Relaxed structures from a DFT study of a Ge vacancy near the interface of SiO2 on Si0.75Ge0.25(001) strained to Si

They can include metastable forms and reference structures, such as a clean host or a free molecule. Learned potentials proposed many of the starting structures, and made any amorphous part.

A periodic cell (Ge39H12O138Si226), relaxed in HSE06:
415
Lattice="10.8886 10.8886 0 -10.8886 10.8886 0 0.5327 0.1803 30.2467" pbc="T T T"
O -8.056 8.198 0.169
O 2.826 8.199 0.183
O -2.559 2.719 0.285
O -2.548 13.597 0.271
Si 1.667 7.109 0.623
Si -6.937 9.32 0.64
Si 4.419 15.02 0.644
Si 1.681 17.991 0.615
Si 3.948 9.319 0.652
Si -9.594 12.152 0.71
Si 1.295 12.153 0.72
Si -6.482 15.006 0.652
Si -3.419 7.373 0.781
Si -1.726 9.103 0.755
Si -3.627 12.451 0.766
Si 7.256 12.465 0.795
Si -3.42 18.267 0.786
Si -1.729 20 0.76
Si -1.444 3.785 0.868
Si -1.428 14.661 0.854
Si 2.823 5.42 1.863
Si -5.294 8.202 1.947
Si 2.837 16.314 1.863
Si -2.566 5.523 1.997
Si 0.101 8.206 1.988
Si 5.594 8.201 1.957
Si -8.056 10.918 1.981
Si 2.831 10.919 1.991
Si -2.556 16.405 1.982
Si 0.106 19.091 1.975
Si -2.584 10.847 2.096
Si 8.304 10.851 2.108
Si -5.204 13.644 2.055
Si 5.681 13.662 2.066
Si 0.067 2.603 2.176
Si 0.071 13.491 2.185
Si 1.513 4.063 3.318
Si -6.671 6.784 3.266
Si 4.21 6.778 3.266
Si -9.407 9.547 3.349
Si -6.671 12.285 3.327
Si 4.217 12.295 3.328
Si 1.522 14.958 3.315
Si -3.891 4.15 3.408
Si -1.184 6.804 3.386
Si -4.023 9.547 3.403
Si 1.477 9.549 3.356
Si 6.865 9.551 3.412
Si -3.887 15.029 3.394
Si -1.178 17.693 3.377
Si -1.264 12.166 3.515
Si 9.627 12.172 3.519
Si -8.008 8.168 4.662
Si -2.591 8.181 4.711
Si 2.874 8.167 4.662
Si -8.009 13.64 4.713
Si 2.884 13.648 4.714
Ge -5.348 16.332 4.738
Ge 5.541 16.342 4.746
Si -2.582 19.073 4.71
Si -2.573 2.754 4.779
Ge 0.147 5.402 4.755
Ge 0.128 10.819 4.841
Ge -5.372 10.902 4.782
Ge 5.517 10.915 4.783
Si -2.572 13.636 4.775
Ge 0.156 16.295 4.752
Ge 0.133 21.709 4.836
Ge 1.535 6.822 6.126
Si -6.719 9.492 6.138
Si 4.162 9.504 6.128
Ge 1.525 12.282 6.143
Si -6.692 14.962 6.144
Si 4.201 14.971 6.147
Ge -3.939 17.723 6.137
Ge 1.546 17.712 6.128
Si -1.223 4.057 6.173
Ge -3.942 6.836 6.151
Si -1.279 9.47 6.178
Ge -9.366 12.277 6.154
Ge -3.953 12.286 6.168
Ge 6.935 12.297 6.174
Si -1.213 14.941 6.161
Si -1.269 20.366 6.182
Si -2.582 5.42 7.52
Si 2.871 5.435 7.53
Si 0.105 8.144 7.517
Si -5.341 8.185 7.54
Si 5.545 8.196 7.511
Si -8.035 10.858 7.523
Si -2.594 10.867 7.537
Si 2.851 10.871 7.52
Si 8.3 10.882 7.537
Si -5.34 13.637 7.532
Si 0.133 13.609 7.547
Si 5.552 13.653 7.541
Si -2.572 16.307 7.499
Si 2.884 16.328 7.539
Si 0.121 19.038 7.518
Si 0.122 2.724 7.554
Si 4.187 12.277 8.85
Si 1.512 4.064 8.882
Si -1.245 6.788 8.874
Si 4.2 6.831 8.88
Si -3.961 9.52 8.9
Si 1.469 9.51 8.851
Si 6.92 9.531 8.874
Si -1.245 12.241 8.886
Si -6.699 12.257 8.851
Si 9.632 12.259 8.91
Si 1.53 14.946 8.876
Si -3.928 14.957 8.863
Si 6.951 14.966 8.898
Si -1.232 17.672 8.855
Si 4.206 17.709 8.919
Si 1.487 20.389 8.873
Si -2.586 8.149 10.239
Si 2.83 8.199 10.232
Ge 5.53 10.919 10.241
Si -8.01 13.608 10.242
Si -2.585 13.609 10.249
Ge -5.308 16.322 10.237
Ge 0.132 16.29 10.238
Si -2.592 19.04 10.189
Ge 0.11 5.404 10.26
Ge 0.107 10.846 10.275
Ge -5.364 10.9 10.26
Si 2.886 13.617 10.265
Si 8.288 13.625 10.296
Ge 5.577 16.314 10.303
Si 2.844 19.078 10.28
Ge 0.112 21.741 10.27
Ge 1.505 6.806 11.649
Si 4.133 9.582 11.612
Si -6.66 14.943 11.627
Si -1.214 14.92 11.629
Ge -3.918 17.709 11.649
Si -1.287 20.348 11.608
Si -1.245 4.064 11.69
Ge -3.922 6.829 11.714
Si -1.267 9.46 11.654
Si -6.734 9.566 11.677
Ge -9.355 12.247 11.658
Ge 1.532 12.24 11.658
Ge -3.979 12.287 11.674
Ge 6.88 12.29 11.711
Si 4.22 14.93 11.703
Ge 1.506 17.665 11.675
Si 5.509 8.242 12.895
Si 0.144 2.708 13.014
Si 2.92 5.423 12.983
Si 0.083 8.113 13.045
Si -5.355 8.242 13.009
Si -2.657 10.807 12.976
Si 8.236 10.794 12.96
Si 0.147 13.592 13.009
Si -2.537 16.275 12.991
Si 0.035 18.992 12.993
Si -2.561 5.421 13.102
Si -8.041 10.902 13.133
Si 2.853 10.888 13.114
Si -5.34 13.669 13.096
Si 2.91 16.304 13.067
Si 5.512 13.628 13.196
Si -1.265 12.162 14.222
Si 9.605 12.171 14.222
Si 1.554 4.082 14.321
Si 4.27 6.86 14.275
Si 6.839 9.485 14.338
Si 1.398 20.323 14.317
Si 1.482 9.432 14.369
Si -4.022 9.542 14.427
Si 1.544 14.917 14.379
Si -3.902 15.022 14.409
Si -1.297 17.656 14.416
Si 4.235 17.78 14.377
Si -1.247 6.803 14.493
Si -6.678 12.327 14.506
Si 6.956 15.007 14.496
Si 4.143 12.241 14.598
Si 10.71 10.604 15.553
Si 0.022 10.76 15.588
Si -2.513 13.545 15.631
Ge 6.003 5.955 15.685
Si 7.869 7.835 15.668
Si 2.904 8.12 15.72
Si 8.35 13.502 15.667
Ge 0.175 16.293 15.742
Si 2.777 19.053 15.727
Si 3.064 3.05 15.816
Ge 0.213 5.392 15.774
Ge -5.141 5.739 15.835
Si -2.637 8.223 15.798
Ge 5.554 10.8 15.912
Ge -5.31 10.954 15.914
Si 2.987 13.84 15.948
O 1.042 11.806 16.325
O -10.141 11.434 16.619
Si -0.81 3.577 16.9
Si -0.863 14.543 16.944
Si 4.324 4.752 16.972
Si 9.091 9.484 16.956
Si 1.824 6.569 17.076
Si -6.928 9.627 17.096
Si -1.489 9.773 17.074
Si 7.246 11.998 17.089
Si -3.571 12.113 17.14
Si 4.181 15.481 17.072
Si 1.761 17.433 17.1
O 2.297 2.5 17.192
Si 4.299 9.228 17.259
Si 0.777 1.946 17.419
Si 0.76 12.94 17.448
Ge -3.959 7.167 17.492
O 8.243 10.769 17.544
O 2.269 13.55 17.451
O 3.092 5.652 17.595
O -2.514 10.947 17.625
O 2.988 16.478 17.624
H -7.849 10.548 17.812
H 3.387 10.068 18.096
O -5.873 14.87 18.214
O -0.949 19.815 18.229
H -1.234 3.978 18.254
O 5.013 14.856 18.325
H -1.378 14.959 18.264
O 1.094 7.2 18.389
O -0.903 8.961 18.374
O 6.797 12.885 18.387
O -3.98 13.045 18.427
O 0.967 17.986 18.409
Si -5.539 8.574 18.609
O 0.255 12.168 18.772
O 0.404 1.534 18.925
O 6.807 7.312 19.031
O -3.344 4.456 19.123
Si -0.259 7.676 19.13
Si 6.318 14.273 19.07
Si -4.588 14.407 19.062
O -3.515 15.624 19.122
O -1.547 17.431 19.093
Si -0.381 18.561 19.075
O -1.299 6.42 19.173
Si 5.487 8.292 19.163
Si -2.876 6.007 19.362
O -4.921 9.86 19.444
O 5.954 9.813 19.645
Si -3.037 17.091 19.624
O -6.123 7.56 19.769
Si 0.013 12.179 20.362
Si 0.001 1.331 20.455
O -5.114 14.098 20.543
O 0.037 19.073 20.547
O 0.161 8.171 20.612
O 5.847 13.962 20.568
O 9.283 12.125 20.749
O -1.567 12.13 20.757
O -3.14 6.309 20.948
Si -5.242 10.447 20.923
O -10.264 10.797 20.941
O 0.682 10.816 20.939
O -6.219 11.726 20.919
O 0.671 13.536 20.899
Si 5.61 10.449 21.102
O 4.59 11.693 21.068
O 0.582 2.614 21.207
O -7.674 13.849 21.24
O 3.259 13.917 21.211
O -2.925 17.115 21.237
Si 4.627 7.746 21.322
Si -6.308 7.717 21.375
Si -6.19 13.267 21.413
Si 4.7 13.261 21.454
Si -0.047 20.341 21.542
O 3.108 7.231 21.592
Si 0.029 9.471 21.564
O -3.858 10.937 21.569
O 1.595 15.895 21.65
O 1.613 4.974 21.73
O 6.984 11.016 21.712
O 3.065 18.182 21.734
O -5.972 9.259 21.757
O -1.554 9.734 21.803
O 9.265 9.736 21.808
Si -2.302 11.167 21.843
Si 1.789 14.276 21.788
Si 1.801 3.36 21.93
O 4.912 9.241 21.949
Si 8.565 11.192 21.875
O 5.593 6.696 22.093
O -5.32 6.761 22.214
Si -3.843 6.142 22.401
Si 2.403 6.122 22.543
Si -3.863 17.002 22.546
Si 2.348 16.996 22.563
O -3.916 4.589 22.867
O -5.671 13.401 22.94
O 0.695 20.025 22.93
O 0.752 9.215 22.974
O 5.194 13.467 22.98
O -3.957 15.455 23.002
O -2.145 11.829 23.299
O 8.812 11.839 23.327
O 1.55 13.729 23.284
O 3.551 5.334 23.368
O 3.49 16.166 23.353
O 1.7 2.856 23.451
O 1.449 6.81 23.639
O -3.096 6.97 23.577
O 1.361 17.619 23.669
Si 6.203 14.411 23.821
O -3.302 17.886 23.775
Si -4.739 14.338 23.872
H 1.986 14.143 24.032
Si 0.628 18.973 24.146
H 2.067 3.367 24.177
Si 0.705 8.136 24.167
O -0.804 7.754 24.525
O -0.893 18.605 24.467
O 7.214 13.457 24.636
Si -2.799 12.077 24.744
Si 8.114 12.119 24.747
O -3.726 13.396 24.693
Si 3.922 5.142 24.917
Si -2.254 7.228 24.935
O 5.34 15.249 24.905
Si 3.925 16.013 24.889
O -5.648 15.116 24.958
Si -2.309 18.135 25.024
O -3.684 10.776 25.163
O 7.217 10.828 25.187
O 1.414 8.738 25.468
O 2.743 15.106 25.539
O 1.313 19.594 25.452
O 2.672 4.333 25.569
O 4.151 6.578 25.592
O 4.054 17.46 25.572
O -2.118 5.826 25.749
O -1.575 12.348 25.762
O 9.319 12.382 25.785
O -2.15 16.731 25.822
O -2.916 8.359 25.899
O 8.027 8.424 25.996
O -5.438 8.818 25.971
O 5.494 8.845 25.998
H -8.079 10.643 26.072
Si -3.994 9.541 26.167
Si 6.924 9.595 26.203
H 2.899 10.658 26.164
O 0.753 2.738 26.441
O 0.76 13.588 26.396
Si -8.776 9.477 26.624
Si -6.366 7.672 26.659
Si 4.592 7.681 26.687
Si 2.187 9.481 26.672
Si 2.035 14.47 26.843
Si -0.736 2.275 26.913
Si 2.025 3.627 26.874
Si -0.728 13.131 26.883
Si -1.914 5.223 27.237
O -7.68 8.424 27.233
O -1.516 14.507 27.249
O -1.54 3.643 27.264
O 3.268 8.407 27.272
Si -1.9 16.085 27.281
O -7.738 13.574 27.54
O 3.124 13.533 27.574
O -3.969 10.19 27.659
O 6.939 10.234 27.693
O -5.553 15.07 27.687
O 5.3 15.063 27.667
O -5.54 6.854 27.797
O 5.43 6.862 27.818
O 1.116 9.964 27.788
O 1.63 15.681 27.818
O 1.066 20.87 27.754
O 1.631 4.81 27.882
O -0.706 6.06 27.949
O -3.299 5.428 28.034
O -5.52 12.358 27.995
O 5.363 12.364 28.009
O -0.689 16.927 27.976
O -0.543 1.213 28.127
O -0.526 12.07 28.097
O -3.258 16.264 28.125
Si -6.304 13.746 28.256
Si 4.565 13.742 28.266
Si 6.014 16.365 28.34
Si -4.841 16.36 28.38
Si -4.731 11.139 28.728
Si 0.57 5.569 28.825
Si 0.149 10.768 28.803
Si 11.02 10.781 28.801
Si 6.15 11.157 28.757
Si 0.604 16.423 28.814
O -0.951 9.743 29.421
O 9.923 9.759 29.427
O 1.373 6.769 29.543
O 1.417 17.616 29.531
H -3.162 7.309 29.595
O -5.774 10.217 29.554
O 5.107 10.219 29.565
H -3.17 18.219 29.6
O -3.656 11.841 29.701
O 7.21 11.86 29.738
O -6.489 14.046 29.838
O 4.396 14.056 29.845
O 0.01 4.504 29.887
O 0.056 15.35 29.879
O 5.788 16.266 29.947
H 2.376 2.382 29.976
H 2.381 13.267 29.987
O -5.111 16.27 29.979
O -9.911 11.228 30.097
O 0.962 11.239 30.112

A periodic cell (Ge39H12O138Si226, charge -1, net moment 1 μB), relaxed in HSE06:
415
Lattice="10.8886 10.8886 0 -10.8886 10.8886 0 0.5327 0.1803 30.2467" pbc="T T T"
O -8.061 8.196 0.175
O 2.827 8.193 0.178
O -2.563 2.714 0.276
O -2.549 13.595 0.273
Si 1.671 7.099 0.618
Si 4.418 15.017 0.646
Si 1.676 17.988 0.621
Si -6.942 9.317 0.65
Si 3.946 9.315 0.651
Si -9.594 12.146 0.71
Si 1.296 12.148 0.721
Si -6.474 15.002 0.659
Si -3.421 7.372 0.782
Si -1.726 9.1 0.756
Si -3.626 12.449 0.775
Si 7.252 12.457 0.783
Si -3.419 18.261 0.786
Si -1.727 19.994 0.765
Si -1.447 3.778 0.865
Si -1.428 14.656 0.86
Si 2.825 5.414 1.864
Si 2.836 16.312 1.865
Si -2.568 5.519 1.994
Si -5.295 8.201 1.952
Si 0.102 8.198 1.982
Si 5.592 8.197 1.955
Si -8.059 10.918 1.989
Si 2.83 10.914 1.992
Si -2.554 16.403 1.986
Si 0.106 19.09 1.984
Si -2.58 10.845 2.099
Si 8.299 10.848 2.105
Si -5.197 13.646 2.066
Si 5.678 13.653 2.062
Si 0.057 2.591 2.175
Si 0.072 13.486 2.187
Si 1.509 4.057 3.314
Si -6.674 6.783 3.268
Si 4.21 6.776 3.267
Si -6.671 12.289 3.331
Si 4.215 12.291 3.33
Si 1.52 14.956 3.317
Si -3.896 4.146 3.405
Si -1.185 6.803 3.383
Si -9.409 9.548 3.357
Si -4.023 9.549 3.405
Si 1.475 9.544 3.355
Si 6.861 9.548 3.412
Si -3.883 15.031 3.403
Si -1.18 17.693 3.384
Si -1.263 12.165 3.52
Si 9.617 12.169 3.523
Si -8.008 8.169 4.666
Si -2.588 8.184 4.711
Si 2.874 8.166 4.664
Si -8.011 13.643 4.716
Si 2.881 13.647 4.716
Ge -5.347 16.336 4.743
Ge 5.537 16.34 4.746
Si -2.585 19.074 4.714
Si -2.579 2.755 4.782
Ge 0.147 5.401 4.753
Ge 0.13 10.818 4.841
Ge -5.37 10.907 4.784
Ge 5.515 10.914 4.786
Si -2.569 13.638 4.781
Ge 0.156 16.295 4.756
Ge 0.128 21.711 4.841
Ge -3.944 6.839 6.143
Ge 1.534 6.823 6.128
Si -6.718 9.497 6.138
Si 4.16 9.504 6.132
Ge 1.522 12.282 6.147
Si -6.695 14.968 6.148
Ge -3.942 17.727 6.145
Ge 1.544 17.715 6.132
Si -1.226 4.061 6.172
Si -1.277 9.476 6.182
Ge -9.37 12.282 6.155
Ge -3.953 12.292 6.172
Ge 6.93 12.3 6.178
Si -1.213 14.944 6.168
Si 4.195 14.972 6.151
Si -1.273 20.368 6.187
Si -2.585 5.43 7.515
Si 2.872 5.442 7.536
Si -5.337 8.19 7.535
Si 0.108 8.152 7.52
Si 5.542 8.2 7.521
Si -8.035 10.864 7.52
Si -2.591 10.877 7.541
Si 2.849 10.873 7.524
Si 8.296 10.886 7.542
Si -5.339 13.644 7.535
Si 5.546 13.655 7.545
Si -2.574 16.311 7.507
Si 2.879 16.33 7.544
Si 0.118 19.04 7.522
Si 0.119 2.731 7.555
Si 0.131 13.613 7.553
Si -6.702 12.265 8.848
Si 1.509 4.073 8.884
Si -1.251 6.799 8.869
Si 4.199 6.836 8.892
Si -3.959 9.527 8.896
Si 1.475 9.512 8.863
Si 6.918 9.536 8.882
Si -1.248 12.255 8.9
Si 4.184 12.277 8.857
Si 9.63 12.267 8.91
Si -3.933 14.965 8.873
Si 1.523 14.952 8.885
Si 6.946 14.979 8.891
Si -1.236 17.679 8.863
Si 4.205 17.718 8.912
Si 1.486 20.396 8.87
Si -2.583 8.164 10.241
Si -8.009 13.618 10.241
Ge 0.121 16.292 10.249
Si -2.594 19.046 10.198
Ge 0.106 5.424 10.254
Si 2.839 8.208 10.253
Ge -5.362 10.907 10.251
Ge 0.109 10.855 10.279
Ge 5.523 10.921 10.252
Si -2.59 13.625 10.267
Si 2.886 13.624 10.269
Si 8.281 13.642 10.286
Ge -5.309 16.329 10.252
Ge 5.575 16.329 10.301
Si 2.844 19.084 10.273
Ge 0.114 21.75 10.266
Si 9.607 9.472 11.606
Si 4.155 9.573 11.648
Si -6.668 14.947 11.636
Si -1.254 4.088 11.675
Ge 1.502 6.811 11.656
Ge -3.932 6.854 11.711
Si -1.264 9.474 11.663
Si -6.737 9.579 11.666
Ge 1.537 12.245 11.662
Ge -9.359 12.26 11.655
Ge -3.995 12.298 11.678
Ge 6.878 12.308 11.701
Si -1.235 14.948 11.663
Si 4.22 14.945 11.702
Ge -3.918 17.717 11.664
Ge 1.504 17.676 11.668
Si 5.528 8.23 12.947
Si 8.233 10.812 12.943
Si 0.13 2.733 12.992
Si 2.908 5.425 12.993
Si -5.365 8.265 13.014
Si -2.664 10.822 12.975
Si 0.144 13.597 13.005
Si -2.562 16.302 13.045
Si 0.029 18.991 12.991
Si -2.564 5.451 13.09
Si 0.098 8.137 13.057
Si -8.041 10.908 13.122
Si 2.862 10.9 13.125
Si -5.353 13.672 13.111
Si 2.905 16.317 13.063
Si 5.514 13.648 13.191
Si -1.268 12.171 14.222
Si 9.599 12.199 14.189
Si 1.53 4.081 14.322
Si 4.286 6.812 14.299
Si 1.395 20.332 14.291
Si 1.509 9.443 14.398
Si 6.91 9.484 14.351
Si -4.037 9.573 14.435
Si 1.541 14.92 14.371
Si -3.959 15.045 14.442
Si 4.217 17.802 14.379
Si -1.255 6.833 14.486
Si -6.713 12.339 14.516
Si 6.956 15.039 14.483
Si -1.314 17.715 14.451
Si 4.155 12.261 14.602
Si 10.789 10.708 15.521
Si 0.021 10.773 15.595
Si -2.519 13.571 15.611
Si 8.371 13.553 15.642
Si 2.965 8.127 15.728
Ge 0.164 16.3 15.713
Si 2.755 19.075 15.73
Si 3.019 3.049 15.84
Ge 0.212 5.434 15.759
Ge -5.153 5.759 15.826
Ge 5.968 5.943 15.779
Si 7.992 7.982 15.787
Si -2.645 8.254 15.796
Ge 5.615 10.831 15.867
Ge -5.321 10.994 15.928
Si 2.979 13.853 15.95
O 1.019 11.845 16.326
O -9.955 11.624 16.407
Si -0.806 3.628 16.902
Si 4.262 4.726 16.927
Si 9.236 9.644 16.932
Si -0.885 14.575 16.948
Si 1.83 6.599 17.066
Si -6.943 9.653 17.094
Si -1.504 9.806 17.084
Si 7.28 12.051 17.055
Si -3.565 12.171 17.144
Si 4.161 15.507 17.065
Si 1.727 17.436 17.084
Si 4.508 9.167 17.196
O 2.299 2.606 17.289
Si 0.791 2.001 17.396
Ge -3.972 7.19 17.48
O 8.319 10.88 17.541
Si 0.741 12.969 17.461
O 2.253 13.575 17.455
O 3.039 5.626 17.584
O -2.523 10.988 17.633
O 2.971 16.506 17.62
H -7.863 10.563 17.825
H 3.674 9.903 18.199
O -5.964 14.794 18.168
O -0.834 19.958 18.234
H -1.248 4.01 18.255
O 6.778 12.919 18.347
O 4.991 14.894 18.327
H -1.421 15.03 18.25
O 1.069 7.232 18.362
O -0.933 8.99 18.391
O -3.93 13.151 18.413
O 0.883 17.942 18.382
Si -5.548 8.598 18.595
O 0.332 1.396 18.821
O 0.26 12.172 18.785
Si 5.883 8.127 18.928
Si 6.306 14.297 19.043
Si -4.629 14.5 19
O -3.674 15.822 18.994
O -1.703 17.624 19.035
Si -0.421 18.624 19.04
O -3.356 4.478 19.102
Si -0.275 7.692 19.116
O -1.319 6.439 19.165
Si -2.894 6.028 19.35
O -4.922 9.879 19.436
Si -3.246 17.331 19.477
O 6.193 9.601 19.647
O -6.126 7.58 19.758
O 4.803 7.398 19.952
Si 0.008 1.277 20.381
Si 0.016 12.153 20.372
O 5.85 13.969 20.543
O -5.092 14.187 20.51
O 0.045 19.044 20.533
O 0.156 8.154 20.605
O 9.303 12.087 20.742
O -1.564 12.095 20.767
O -3.156 6.304 20.944
Si -5.244 10.47 20.912
O -10.236 10.769 20.914
O 4.711 11.618 20.894
O -6.169 11.787 20.897
O 0.668 13.503 20.936
Si 5.696 10.338 21.008
O 0.687 10.79 20.953
O 0.634 2.588 21.054
O -3.192 17.307 21.117
O 3.244 3.006 21.233
O 3.27 13.778 21.196
Si -6.321 7.743 21.359
Si 4.741 13.166 21.387
Si -6.15 13.333 21.377
Si 4.549 7.659 21.528
Si -0.011 20.312 21.524
Si 0.039 9.44 21.572
O -3.852 10.897 21.587
O 1.664 15.836 21.636
O 1.553 4.96 21.715
O -6.022 9.298 21.732
O 7.017 10.936 21.712
O 3.061 18.171 21.718
O 3.013 7.274 21.834
O -1.54 9.707 21.832
O 9.309 9.705 21.823
Si 1.828 14.214 21.79
Si 1.79 3.344 21.864
O 4.899 9.21 21.866
Si -2.296 11.135 21.855
Si 8.593 11.15 21.87
O -5.324 6.808 22.211
Si -3.869 6.137 22.391
O 5.497 6.728 22.447
Si 2.372 16.969 22.545
Si 2.287 6.071 22.627
Si -3.879 17.064 22.555
O -3.98 4.582 22.846
O 5.229 13.362 22.923
O -5.621 13.465 22.903
O 0.744 19.996 22.904
O 0.772 9.148 22.973
O -3.866 15.495 22.967
O -2.142 11.8 23.311
O 8.828 11.812 23.318
O 1.599 13.698 23.299
O 3.526 16.168 23.347
O 1.625 2.806 23.374
O 3.433 5.239 23.406
O -3.11 6.938 23.58
O 1.369 17.584 23.647
O 1.288 6.694 23.725
O -3.146 17.912 23.718
Si -4.677 14.389 23.832
Si 6.182 14.355 23.778
H 2.018 14.141 24.041
H 2.061 3.253 24.103
Si 0.698 18.969 24.139
Si 0.658 8.104 24.192
O -0.872 7.84 24.56
O 7.226 13.44 24.599
O -0.801 18.645 24.576
Si -2.804 12.078 24.745
Si 8.115 12.097 24.728
O -3.698 13.419 24.667
Si 3.922 5.106 24.924
Si -2.293 7.228 24.944
O 5.302 15.144 24.887
O -5.579 15.187 24.912
Si 3.935 15.987 24.886
Si -2.246 18.15 25.029
O -3.707 10.791 25.18
O 7.208 10.814 25.171
O 1.458 19.617 25.389
O 1.406 8.699 25.475
O 2.718 15.122 25.531
O 2.744 4.221 25.603
O 4.091 6.559 25.588
O 4.109 17.424 25.583
O -2.117 5.828 25.753
O -1.584 12.341 25.772
O 9.309 12.363 25.779
O -2.127 16.735 25.819
O -2.988 8.337 25.907
O 8.031 8.419 25.991
O -5.483 8.842 25.988
O 5.494 8.811 25.967
H 2.871 10.648 26.134
Si -4.028 9.549 26.175
Si 6.915 9.578 26.185
H -7.991 10.639 26.187
O 0.758 2.697 26.433
O 0.755 13.584 26.394
Si -8.73 9.458 26.645
Si -6.357 7.652 26.674
Si 4.575 7.663 26.666
Si 2.176 9.47 26.663
Si 2.022 14.478 26.838
Si -0.736 2.251 26.902
Si 2.032 3.571 26.892
Si -0.731 13.127 26.886
O -1.525 3.631 27.249
Si -1.902 5.211 27.234
O -7.684 8.363 27.27
O 3.273 8.416 27.267
O -1.515 14.505 27.25
Si -1.907 16.081 27.279
O -7.769 13.512 27.611
O 3.122 13.552 27.565
O -3.974 10.181 27.672
O 6.91 10.223 27.674
O -5.6 15.053 27.68
O 5.308 15.066 27.666
O 1.047 20.827 27.726
O 5.412 6.842 27.794
O -5.502 6.855 27.806
O 1.11 9.959 27.783
O 1.608 15.688 27.811
O 1.626 4.78 27.867
O -0.695 6.048 27.944
O -3.28 5.404 28.045
O -5.512 12.349 27.997
O 5.352 12.365 28.006
O -0.715 16.925 28.003
O -0.525 12.069 28.101
O 10.342 12.076 28.115
O -3.286 16.238 28.094
Si -6.316 13.72 28.277
Si 4.563 13.748 28.26
Si 6.033 16.358 28.348
Si -4.866 16.34 28.361
Si -4.732 11.132 28.74
Si 6.14 11.153 28.746
Si 0.579 5.549 28.818
Si 0.149 10.763 28.803
Si 11.029 10.76 28.785
Si 0.591 16.422 28.822
O -0.953 9.741 29.421
O 9.934 9.751 29.433
O 1.391 6.746 29.533
O 1.407 17.614 29.538
H -3.165 7.313 29.595
O -5.782 10.216 29.563
O 5.1 10.221 29.564
H -3.167 18.205 29.599
O -3.659 11.835 29.712
O 7.21 11.853 29.721
O 4.39 14.062 29.839
O 0.012 4.492 29.885
O -6.467 14.021 29.86
O 0.059 15.339 29.884
H 2.378 2.404 30.008
H 2.381 13.261 29.986
O -5.121 16.26 29.963
O 5.799 16.258 29.953
O -9.872 11.222 30.057
O 0.967 11.231 30.108
